Relaxed crystal structures

Ba6Ag2Zn (Fmmm), relaxed in r2SCAN+rVV10:
{"group": "Fmmm", "cell": {"a": 5.795, "b": 15.145, "c": 17.416}, "sites": [["Ba", "8h", 0, 0.3735, 0], ["Ba", "16m", 0, 0.1264, 0.1664], ["Ag", "8i", 0, 0, 0.3353], ["Zn", "4a", 0, 0, 0]]}

ZnAl2B6 (P6/mmm), relaxed in r2SCAN+rVV10:
{"group": "P6/mmm", "cell": {"a": 3.007, "c": 9.883}, "sites": [["Zn", "1a", 0, 0, 0], ["Al", "2e", 0, 0, 0.3329], ["B", "4h", "1/3", "2/3", 0.1772], ["B", "2d", "1/3", "2/3", 0.5]]}

ZnAl2B6 (R-3m), no spin, relaxed in r2SCAN+rVV10:
{"group": "R-3m", "cell": {"a": 3.015, "c": 30.539}, "sites": [["Zn", "3a", 0, 0, 0], ["Al", "6c", 0, 0, 0.4457], ["B", "6c", 0, 0, 0.0659], ["B", "6c", 0, 0, 0.2714], ["B", "6c", 0, 0, 0.1673]]}

Ca2ZnC6 (P-3m1), relaxed in r2SCAN+rVV10:
{"group": "P-3m1", "cell": {"a": 4.3, "c": 8.078}, "sites": [["Zn", "1b", 0, 0, 0.5], ["Ca", "2d", "1/3", "2/3", 0.2877], ["C", "6g", 0.3337, 0, 0]]}

Cu2ZnS6 (Pnnm), relaxed in r2SCAN+rVV10:
{"group": "Pnnm", "cell": {"a": 4.725, "b": 5.849, "c": 10.835}, "sites": [["Zn", "2a", 0, 0, 0], ["Cu", "4e", 0, 0, 0.3312], ["S", "4g", 0.1802, 0.404, 0], ["S", "8h", 0.1694, 0.3918, 0.3289]]}

Mg2Ti6Zn (I4/mmm), relaxed in r2SCAN+rVV10:
{"group": "I4/mmm", "cell": {"a": 2.844, "c": 39.538}, "sites": [["Zn", "2a", 0, 0, 0], ["Ti", "4e", 0, 0, 0.4515], ["Ti", "4e", 0, 0, 0.0994], ["Mg", "4e", 0, 0, 0.338], ["Ti", "4e", 0, 0, 0.2256]]}

Mg2Ti6Zn (Fmmm), relaxed in r2SCAN+rVV10:
{"group": "Fmmm", "cell": {"a": 3.907, "b": 13.621, "c": 11.947}, "sites": [["Ti", "8h", 0, 0.3238, 0], ["Ti", "16m", 0, 0.178, 0.1659], ["Mg", "8i", 0, 0, 0.3415], ["Zn", "4a", 0, 0, 0]]}

Mg2Ti6Zn (I4/mmm), relaxed in LDA:
{"group": "I4/mmm", "cell": {"a": 2.768, "c": 39.239}, "sites": [["Zn", "2a", 0, 0, 0], ["Ti", "4e", 0, 0, 0.4499], ["Ti", "4e", 0, 0, 0.1002], ["Mg", "4e", 0, 0, 0.3375], ["Ti", "4e", 0, 0, 0.2255]]}

Li2Ti6Zn (I4/mmm), relaxed in r2SCAN+rVV10:
{"group": "I4/mmm", "cell": {"a": 2.909, "c": 36.418}, "sites": [["Zn", "2a", 0, 0, 0], ["Ti", "4e", 0, 0, 0.4503], ["Ti", "4e", 0, 0, 0.101], ["Li", "4e", 0, 0, 0.3373], ["Ti", "4e", 0, 0, 0.225]]}

Ti6ZnAl2 (I4/mmm), no spin, relaxed in r2SCAN+rVV10:
{"group": "I4/mmm", "cell": {"a": 2.79, "c": 37.502}, "sites": [["Zn", "2a", 0, 0, 0], ["Ti", "4e", 0, 0, 0.447], ["Ti", "4e", 0, 0, 0.1088], ["Al", "4e", 0, 0, 0.3346], ["Ti", "4e", 0, 0, 0.2214]]}

Mg6Nb2Zn (P4/nmm), relaxed in r2SCAN+rVV10:
{"group": "P4/nmm", "origin": 2, "cell": {"a": 3.284, "c": 34.275}, "sites": [["Nb", "2c", 0.25, 0.25, 0.0231], ["Nb", "2c", 0.25, 0.25, 0.9295], ["Zn", "2c", 0.25, 0.25, 0.1144], ["Mg", "2c", 0.25, 0.25, 0.8374], ["Mg", "2c", 0.25, 0.25, 0.2251], ["Mg", "2c", 0.25, 0.25, 0.7135], ["Mg", "2c", 0.25, 0.25, 0.3477], ["Mg", "2c", 0.25, 0.25, 0.5912], ["Mg", "2c", 0.25, 0.25, 0.4697]]}

Mg6Nb2Cd (P4/nmm), no spin, relaxed in r2SCAN+rVV10:
{"group": "P4/nmm", "origin": 2, "cell": {"a": 3.345, "c": 34.006}, "sites": [["Nb", "2c", 0.25, 0.25, 0.0233], ["Nb", "2c", 0.25, 0.25, 0.9312], ["Cd", "2c", 0.25, 0.25, 0.1214], ["Mg", "2c", 0.25, 0.25, 0.8267], ["Mg", "2c", 0.25, 0.25, 0.2337], ["Mg", "2c", 0.25, 0.25, 0.7072], ["Mg", "2c", 0.25, 0.25, 0.3519], ["Mg", "2c", 0.25, 0.25, 0.5889], ["Mg", "2c", 0.25, 0.25, 0.4703]]}

Mg2Ti6Zn (I4/mmm), relaxed in r2SCAN+rVV10:
{"group": "I4/mmm", "cell": {"a": 2.879, "c": 38.391}, "sites": [["Zn", "2a", 0, 0, 0], ["Ti", "4e", 0, 0, 0.4508], ["Ti", "4e", 0, 0, 0.1022], ["Ti", "4e", 0, 0, 0.3455], ["Mg", "4e", 0, 0, 0.2173]]}

Sc6Mg2Zn (I4/mmm), relaxed in LDA:
{"group": "I4/mmm", "cell": {"a": 3.192, "c": 37.485}, "sites": [["Zn", "2a", 0, 0, 0], ["Sc", "4e", 0, 0, 0.4554], ["Sc", "4e", 0, 0, 0.104], ["Mg", "4e", 0, 0, 0.3376], ["Sc", "4e", 0, 0, 0.2212]]}

Mg6Zr2Zn (I4/mmm), relaxed in r2SCAN+rVV10:
{"group": "I4/mmm", "cell": {"a": 3.161, "c": 38.193}, "sites": [["Zn", "2a", 0, 0, 0], ["Zr", "4e", 0, 0, 0.4518], ["Mg", "4e", 0, 0, 0.1068], ["Mg", "4e", 0, 0, 0.3358], ["Mg", "4e", 0, 0, 0.2215]]}

ZnAl6Si2 (C2/m), relaxed in r2SCAN+rVV10:
{"group": "C2/m", "cell": {"a": 8.779, "b": 3.887, "c": 8.354, "beta": 106.97}, "sites": [["Zn", "2a", 0, 0, 0], ["Al", "4i", 0.3359, 0, 0.1088], ["Si", "4i", 0.6713, 0, 0.2237], ["Al", "4i", 0.0037, 0, 0.3313], ["Al", "4i", 0.3342, 0, 0.4437]]}
